Relaxed structures from a DFT study of the etch step (*NH)2(*O)SiF + HCl(g) → (*NH)2SiClF + *OH (HCl breaking the Si-O back bond; NH in place of two of the site's O neighbours) on α-cristobalite SiO2(101) with 4.9 single silanols per nm²

They can include metastable forms, forms that only their symmetry keeps from distorting, and reference structures, such as a clean host or a free molecule. Many lattices were held, and may come from another functional. Learned potentials proposed many of the starting structures, and made any amorphous part.

A slab (1 Cl, 1 F, 18 H, 2 N, 61 O and 32 Si atoms), relaxed in r2SCAN+rVV10 with the first 40 atoms held:
115
Lattice="12.8567 0 0 -2.0524 12.6918 0 0 0 22.5" pbc="T T F"
H 7.08 2.814 6
H 3.353 5.987 6
H -0.375 9.16 6
H 8.755 12.333 6
H 1.73 0.184 6.474
H 10.859 3.357 6.474
H 7.132 6.53 6.474
H 3.405 9.703 6.474
O 5.86 1.102 7.332
O 2.133 4.275 7.332
O 11.262 7.448 7.332
O 7.535 10.621 7.332
Si 6.589 2.542 7.355
Si 2.862 5.715 7.355
Si -0.866 8.888 7.355
Si 8.264 12.061 7.355
Si 2.254 0.295 7.843
O 9.267 0.518 7.774
Si 11.383 3.467 7.843
O 5.539 3.691 7.774
Si 7.656 6.64 7.843
O 1.812 6.864 7.774
Si 3.929 9.813 7.843
O 10.941 10.037 7.774
O 0 2.816 7.898
O 9.129 5.989 7.898
O 5.402 9.162 7.898
O 1.675 12.335 7.898
Si 5.232 0.017 8.345
O 2.383 1.84 8.29
Si 1.505 3.19 8.345
O 11.512 5.013 8.29
Si 10.634 6.363 8.345
O 7.785 8.186 8.29
Si 6.907 9.536 8.345
O 4.058 11.358 8.29
O 7.806 2.577 8.414
O 4.078 5.75 8.414
O 0.351 8.923 8.414
O 9.481 12.096 8.414
Si 5.377 4.894 8.846
Si 10.782 11.241 8.847
Si 9.101 1.715 8.858
O 10.407 2.667 8.869
O 6.679 5.848 8.867
Si 1.65 8.066 8.854
O 2.956 9.018 8.865
O -0.77 12.194 8.863
O 5.292 0.623 9.844
O 1.556 3.91 9.784
O 10.614 7.01 9.827
O 6.972 10.123 9.836
O 5.176 4.301 10.337
O 10.593 10.684 10.347
O 8.876 1.105 10.351
O 1.443 7.511 10.358
H 5.41 11.963 10.862
O 0.155 2.22 11.148
Si 0.868 3.668 11.214
Si 4.662 0.499 11.331
O 9.11 5.46 11.317
Si 9.95 6.847 11.291
Si 6.259 9.986 11.278
O 5.482 8.576 11.437
O 5.155 11.174 11.361
O 3.52 1.662 11.497
O -0.187 4.838 11.544
O 1.948 11.725 11.456
O 8.992 8.105 11.626
Si 9.465 1.378 11.856
Si 5.656 4.515 11.865
Si 1.924 7.691 11.896
Si -1.728 10.935 11.855
O 10.968 0.801 11.979
O -0.253 10.309 12.032
O 9.532 2.974 12.095
O 7.117 3.877 12.117
O 3.391 7.042 12.095
O 5.764 6.071 12.249
O -1.562 12.508 12.2
Si 12.497 1.183 12.284
O 2.024 3.709 12.348
O 2.071 9.241 12.325
Si 8.661 4.309 12.372
O 11.141 6.825 12.386
Si 4.921 7.438 12.429
O 7.438 10.101 12.385
N 5.806 0.904 12.537
Si 1.269 10.639 12.452
H 5.747 1.911 12.7
Si 3.287 2.76 12.673
Si -0.417 5.929 12.729
O 4.614 3.695 12.811
O 0.873 6.903 12.841
Si 8.775 9.247 12.77
O 10.066 10.223 12.839
N 8.601 0.481 13.019
H 7.158 12.468 13.424
Si 7.017 0.406 13.613
O -0.187 1.893 13.743
O 8.816 4.827 13.894
O 5.145 8.005 13.94
O 1.3 11.226 13.971
H 0.707 1.843 14.117
O 2.889 2.027 14.074
O -0.753 5.157 14.119
H -0.481 4.234 14.195
H 9.7 5.051 14.213
O 8.595 8.607 14.243
H 3.305 1.181 14.278
H 2.149 11.15 14.425
H 7.719 8.268 14.455
Cl 4.631 11.266 14.467
H 4.812 7.473 14.667
F 6.87 1.437 14.818

A slab (1 Cl, 1 F, 18 H, 2 N, 61 O and 32 Si atoms), relaxed in r2SCAN+rVV10 with the first 40 atoms held:
115
Lattice="12.8567 0 0 -2.0524 12.6918 0 0 0 22.5" pbc="T T F"
H 7.08 2.814 6
H 3.353 5.987 6
H -0.375 9.16 6
H 8.755 12.333 6
H 1.73 0.184 6.474
H 10.859 3.357 6.474
H 7.132 6.53 6.474
H 3.405 9.703 6.474
O 5.86 1.102 7.332
O 2.133 4.275 7.332
O 11.262 7.448 7.332
O 7.535 10.621 7.332
Si 6.589 2.542 7.355
Si 2.862 5.715 7.355
Si -0.866 8.888 7.355
Si 8.264 12.061 7.355
Si 2.254 0.294 7.843
O 9.266 0.518 7.774
Si 11.383 3.467 7.843
O 5.539 3.691 7.774
Si 7.656 6.64 7.843
O 1.812 6.864 7.774
Si 3.929 9.813 7.843
O 10.942 10.037 7.774
O 0 2.816 7.898
O 9.129 5.989 7.898
O 5.402 9.162 7.898
O 1.675 12.335 7.898
Si 5.232 0.017 8.345
O 2.383 1.84 8.29
Si 1.505 3.19 8.345
O 11.512 5.013 8.29
Si 10.634 6.363 8.345
O 7.785 8.186 8.29
Si 6.907 9.536 8.345
O 4.058 11.358 8.29
O 7.806 2.577 8.414
O 4.078 5.75 8.414
O 0.351 8.923 8.414
O 9.48 12.096 8.414
Si 5.379 4.894 8.848
Si 10.781 11.24 8.848
Si 9.101 1.714 8.859
O 10.407 2.667 8.871
O 6.68 5.85 8.865
Si 1.651 8.066 8.856
O 2.955 9.021 8.864
O -0.771 12.193 8.866
O 5.271 0.621 9.847
O 1.544 3.906 9.788
O 10.632 7.021 9.82
O 6.974 10.14 9.829
O 5.202 4.303 10.342
O 10.58 10.678 10.346
O 8.873 1.106 10.355
O 1.457 7.507 10.36
H 5.408 12.003 10.844
O 0.134 2.238 11.177
Si 0.855 3.684 11.22
Si 4.635 0.53 11.335
O 9.09 5.47 11.265
Si 9.936 6.852 11.264
Si 6.225 10.007 11.255
O 5.14 11.212 11.333
O 5.441 8.602 11.385
O 3.519 1.719 11.495
O -0.198 4.865 11.538
O 1.889 11.774 11.493
O 8.974 8.111 11.583
Si 9.449 1.394 11.861
Si 5.661 4.565 11.873
Si 1.922 7.716 11.901
Si -1.761 10.931 11.86
O 10.949 0.82 12.014
O 9.524 2.995 12.073
O 3.384 7.081 12.144
O -0.291 10.307 12.06
O 7.118 3.929 12.176
O 5.776 6.129 12.202
O -1.596 12.503 12.197
Si 12.485 1.19 12.306
O 2.053 9.275 12.295
O 2.006 3.741 12.356
Si 8.674 4.339 12.357
O 11.101 6.834 12.391
Si 4.919 7.483 12.44
O 7.397 10.109 12.377
N 5.794 0.933 12.529
Si 1.233 10.655 12.469
H 5.772 1.947 12.658
Si 3.288 2.813 12.677
Si -0.434 5.959 12.717
Si 8.721 9.238 12.727
O 4.607 3.755 12.812
O 0.844 6.941 12.833
O 10.014 10.214 12.833
N 8.575 0.524 13.037
H 7.155 12.576 13.511
Si 6.986 0.42 13.617
O -0.176 1.869 13.774
O 8.949 4.903 13.853
O 5.077 7.998 13.963
O 1.261 11.196 14.002
H 0.726 1.822 14.128
O 2.891 2.082 14.079
H 9.873 4.914 14.142
O -0.798 5.194 14.109
O 8.356 8.541 14.151
H 3.39 1.303 14.349
H -0.38 4.342 14.28
H 5.968 8.209 14.268
H 8.873 7.783 14.44
Cl 4.604 11.265 14.434
H 2.105 11.1 14.461
F 6.825 1.42 14.848
